Relaxed crystal structures

MnBr4 (C2/c), relaxed in r2SCAN+U+rVV10:
{"group": "C2/c", "cell": {"a": 11.561, "b": 7.459, "c": 6.355, "beta": 91.62}, "sites": [["Mn", "4e", 0, 0.1349, 0.25], ["Br", "8f", 0.1217, 0.1144, 0.931], ["Br", "8f", 0.1257, 0.3631, 0.3929]]}

K2Mn3Br8 (R-3m), relaxed in r2SCAN+U+rVV10:
{"group": "R-3m", "cell": {"a": 7.897, "c": 22.487}, "sites": [["K", "6c", 0, 0, 0.3382], ["Mn", "9d", 0.5, 0, 0.5], ["Br", "6c", 0, 0, 0.098], ["Br", "18h", 0.1607, 0.8393, 0.2326]]}

RbMnBr3 (P63cm), relaxed in r2SCAN+U+rVV10:
{"group": "P6_3cm", "cell": {"a": 12.806, "c": 6.483}, "sites": [["Rb", "6c", 0.3354, 0, 0], ["Mn", "2a", 0, 0, 0.1787], ["Mn", "4b", "1/3", "2/3", 0.2949], ["Br", "6c", 0.1668, 0, 0.4264], ["Br", "12d", 0.1673, 0.499, 0.5464]]}

MnIBr3 (P2/c), relaxed in r2SCAN+U+rVV10:
{"group": "P2/c", "cell": {"a": 6.839, "b": 10.059, "c": 11.193, "beta": 91.84}, "sites": [["Mn", "4g", 0.0805, 0.1325, 0.4081], ["I", "4g", 0.0584, 0.4755, 0.3714], ["Br", "4g", 0.103, 0.1359, 0.9088], ["Br", "4g", 0.2382, 0.142, 0.2112], ["Br", "4g", 0.3799, 0.1866, 0.5107]]}

CuMn3Br8 (C2/m), relaxed in r2SCAN+U+rVV10:
{"group": "C2/m", "cell": {"a": 13.078, "b": 7.724, "c": 7.702, "beta": 126.17}, "sites": [["Cu", "2a", 0, 0, 0], ["Mn", "2b", 0, 0.5, 0], ["Mn", "4e", 0.25, 0.25, 0], ["Br", "4i", 0.231, 0, 0.2319], ["Br", "4i", 0.2463, 0, 0.7545], ["Br", "8j", -0.0003, 0.2514, 0.7563]]}

CuMn3Br8 (C2/m), relaxed in r2SCAN+U+rVV10:
{"group": "C2/m", "cell": {"a": 13.424, "b": 7.558, "c": 7.581, "beta": 125.01}, "sites": [["Cu", "2a", 0, 0, 0], ["Mn", "2b", 0, 0.5, 0], ["Mn", "4e", 0.25, 0.25, 0], ["Br", "4i", 0.2662, 0, 0.2567], ["Br", "4i", 0.2564, 0, 0.7544], ["Br", "8j", 0.0011, 0.2304, 0.7681]]}

NaMn3Br8 (C2/m), relaxed in r2SCAN+U+rVV10:
{"group": "C2/m", "cell": {"a": 13.6, "b": 7.735, "c": 7.449, "beta": 124.29}, "sites": [["Na", "2a", 0, 0, 0], ["Mn", "2b", 0, 0.5, 0], ["Mn", "4e", 0.25, 0.25, 0], ["Br", "4i", 0.2519, 0, 0.2417], ["Br", "4i", 0.249, 0, 0.7463], ["Br", "8j", 0.0072, 0.2724, 0.758]]}

NaMn5Br12 (C2/m), relaxed in r2SCAN+U+rVV10:
{"group": "C2/m", "cell": {"a": 6.677, "b": 11.695, "c": 12.657, "beta": 80.54}, "sites": [["Na", "2a", 0, 0, 0], ["Mn", "2d", 0, 0.5, 0.5], ["Mn", "4g", 0, 0.3353, 0], ["Mn", "4h", 0, 0.1662, 0.5], ["Br", "4i", 0.1283, 0, 0.6221], ["Br", "4i", 0.3196, 0, 0.1243], ["Br", "8j", 0.1292, 0.3334, 0.6204], ["Br", "8j", 0.2262, 0.18, 0.8781]]}

SrMn5Br12 (C2/m), relaxed in r2SCAN+U+rVV10:
{"group": "C2/m", "cell": {"a": 6.861, "b": 11.884, "c": 12.721, "beta": 100.36}, "sites": [["Sr", "2a", 0, 0, 0], ["Mn", "2d", 0, 0.5, 0.5], ["Mn", "4g", 0, 0.3333, 0], ["Mn", "4h", 0, 0.1665, 0.5], ["Br", "4i", 0.1262, 0, 0.3808], ["Br", "4i", 0.3261, 0, 0.8727], ["Br", "8j", 0.128, 0.3337, 0.3829], ["Br", "8j", 0.2267, 0.1843, 0.1273]]}

Rb2Mn3Br8 (R-3m), relaxed in r2SCAN+U+rVV10:
{"group": "R-3m", "cell": {"a": 7.922, "c": 23.536}, "sites": [["Rb", "6c", 0, 0, 0.3379], ["Mn", "9d", 0.5, 0, 0.5], ["Br", "6c", 0, 0, 0.1005], ["Br", "18h", 0.1604, 0.8396, 0.2291]]}
